Relaxed structures: R-3m MoB2(10-14) on Pnma LaRhO3(001)

2 cells of MoB2(10-14) on 1 of LaRhO3(001), with [1-210] along [100]; the film is strained by +1.2% and −5.0% in the plane and +0.8% along its normal. The learned potential PET-MAD placed the film on the substrate, for up to three pairs of terminations. DFT then relaxed up to 6 Å on each side of the interface, with the rest of the substrate held and the rest of the film rigid, and the same atoms of each slab alone.

The interface (40 B, 16 La, 20 Mo, 48 O and 16 Rh atoms), relaxed in r2SCAN+rVV10:
140
Lattice="5.7208 0 0 0 7.8813 0 0 0 46.08" pbc="T T F"
O 0.982 4.111 6.582
O 0.984 7.739 6.58
O 2.727 1.978 7.096
La 0.284 1.984 7.398
La 5.539 5.925 7.382
Rh 2.677 0.033 7.597
Rh 2.677 3.927 7.6
O 3.069 5.92 7.798
O 4.553 0.377 8.55
O 4.543 3.576 8.554
O 1.75 0.349 9.312
O 1.717 3.548 9.287
O 0.168 5.913 9.676
La 3.262 1.971 10.149
Rh 5.713 0.002 10.227
Rh 5.709 3.942 10.228
La 2.562 5.909 10.274
O 5.594 1.973 10.792
O 3.999 4.339 11.321
O 4.007 7.477 11.324
O 1.146 4.331 11.92
O 1.146 7.491 11.92
O 2.73 1.97 12.461
La 5.374 5.911 12.915
Rh 2.86 0 12.998
Rh 2.86 3.941 12.998
La 0.347 1.97 13.08
O 2.991 5.911 13.534
O 4.575 0.39 14.075
O 4.575 3.55 14.075
O 1.715 0.39 14.677
O 1.715 3.55 14.677
O 0.131 5.911 15.218
La 3.208 1.97 15.672
Rh 0 0 15.754
Rh 0 3.941 15.754
La 2.513 5.911 15.837
O 5.59 1.97 16.291
O 4.006 4.331 16.832
O 4.006 7.491 16.832
O 1.146 4.331 17.434
O 1.146 7.491 17.434
O 2.73 1.97 17.974
La 5.374 5.911 18.428
Rh 2.86 0 18.511
Rh 2.86 3.941 18.511
La 0.347 1.97 18.594
O 2.991 5.911 19.048
O 4.575 0.39 19.589
O 4.575 3.55 19.589
O 1.715 0.39 20.19
O 1.715 3.55 20.19
O 0.131 5.911 20.731
La 3.208 1.97 21.185
Rh 0 0 21.268
Rh 0 3.941 21.268
La 2.513 5.911 21.351
O 5.59 1.97 21.805
O 4.006 4.331 22.346
O 4.006 7.491 22.346
O 1.121 4.336 22.914
O 1.102 7.46 22.977
O 2.675 1.915 23.515
Rh 2.857 3.902 23.95
Rh 2.875 7.823 24.02
La 0.27 1.888 24.104
La 5.492 5.802 24.163
O 3.016 5.857 24.532
O 4.499 3.598 25.078
O 4.524 0.201 25.211
O 1.578 3.504 25.468
O 1.701 0.272 25.853
La 3.201 2.018 26.381
O 0.412 5.89 26.674
La 2.737 6.101 26.792
Rh 0.145 0.029 27.281
Rh 0.549 3.907 27.269
O 5.473 2.053 27.361
O 3.572 3.891 28.122
O 3.881 7.798 28.194
B 0.814 0.938 29.231
B 3.667 0.941 29.227
B 0.765 4.667 29.179
Mo 5.08 2.798 29.284
B 3.63 4.684 29.298
Mo 2.166 2.824 29.385
B 2.171 5.055 30.03
B 5.086 5.016 30.055
B 2.225 0.802 30.234
Mo 3.659 6.839 30.22
Mo 0.77 6.85 30.235
B 5.096 0.811 30.287
B 2.213 2.093 31.53
B 5.077 2.126 31.518
Mo 0.785 3.935 31.597
Mo 3.626 3.943 31.616
B 2.209 5.79 31.625
B 5.069 5.78 31.639
Mo 2.213 0.118 32.521
Mo 5.078 0.137 32.522
B 0.78 6.148 32.461
B 3.638 6.138 32.475
B 0.78 1.966 32.614
B 3.646 1.964 32.613
B 0.784 3.29 33.858
B 3.64 3.284 33.862
Mo 2.209 5.102 33.947
Mo 5.072 5.108 33.949
B 0.782 6.97 34.009
B 3.641 6.975 34.006
B 2.212 7.33 34.829
B 5.072 7.33 34.829
Mo 0.782 1.308 34.863
Mo 3.642 1.308 34.863
B 2.212 3.134 34.957
B 5.073 3.134 34.957
B 2.212 4.503 36.206
B 5.073 4.503 36.206
Mo 0.783 6.331 36.305
Mo 3.643 6.331 36.305
B 2.211 0.311 36.366
B 5.072 0.311 36.366
B 0.781 0.682 37.19
B 3.641 0.682 37.19
Mo 2.212 2.502 37.212
Mo 5.072 2.502 37.212
B 0.781 4.319 37.283
B 3.641 4.319 37.283
B 0.781 5.721 38.64
B 3.641 5.721 38.64
Mo 2.212 7.497 38.57
Mo 5.072 7.497 38.57
B 0.78 1.356 38.906
B 3.64 1.356 38.906
Mo 0.78 3.587 39.402
Mo 3.64 3.587 39.402
B 2.211 5.31 39.378
B 5.071 5.31 39.378
B 2.211 1.853 39.554
B 5.071 1.853 39.554

The strained slab of R-3m MoB2(10-14) alone (40 B and 20 Mo atoms), relaxed in r2SCAN+rVV10:
60
Lattice="5.7208 0 0 0 7.8813 0 0 0 24" pbc="T T F"
B 0.768 4.517 6.84
B 3.629 4.517 6.84
B 0.768 1.048 6.951
B 3.629 1.048 6.951
Mo 2.199 2.774 6.984
Mo 5.059 2.774 6.984
B 2.199 5.057 7.429
B 5.059 5.057 7.429
B 2.199 0.701 7.787
B 5.059 0.701 7.787
Mo 0.768 6.777 7.851
Mo 3.629 6.777 7.851
B 2.199 2.091 9.103
B 5.059 2.091 9.103
Mo 0.768 3.931 9.206
Mo 3.629 3.931 9.206
B 2.199 5.727 9.216
B 5.059 5.727 9.216
B 0.768 6.137 10.028
B 3.629 6.137 10.028
Mo 2.199 0.114 10.129
Mo 5.059 0.114 10.129
B 0.768 1.946 10.2
B 3.629 1.946 10.2
B 0.769 3.279 11.443
B 3.629 3.279 11.443
Mo 2.199 5.112 11.534
Mo 5.059 5.112 11.534
B 0.768 6.956 11.595
B 3.628 6.956 11.595
Mo 0.768 1.306 12.45
Mo 3.629 1.306 12.45
B 2.198 7.327 12.416
B 5.059 7.327 12.416
B 2.199 3.132 12.544
B 5.059 3.132 12.544
B 2.199 4.5 13.793
B 5.059 4.5 13.793
Mo 0.769 6.328 13.892
Mo 3.63 6.328 13.892
B 2.198 0.308 13.953
B 5.058 0.308 13.953
B 0.767 0.679 14.777
B 3.627 0.679 14.777
Mo 2.198 2.499 14.798
Mo 5.059 2.499 14.798
B 0.767 4.316 14.87
B 3.628 4.316 14.87
B 0.767 5.719 16.227
B 3.628 5.719 16.227
Mo 2.198 7.494 16.157
Mo 5.059 7.494 16.157
B 0.767 1.354 16.493
B 3.627 1.354 16.493
Mo 0.766 3.584 16.989
Mo 3.627 3.584 16.989
B 2.197 5.307 16.965
B 5.058 5.307 16.965
B 2.197 1.85 17.141
B 5.057 1.85 17.141
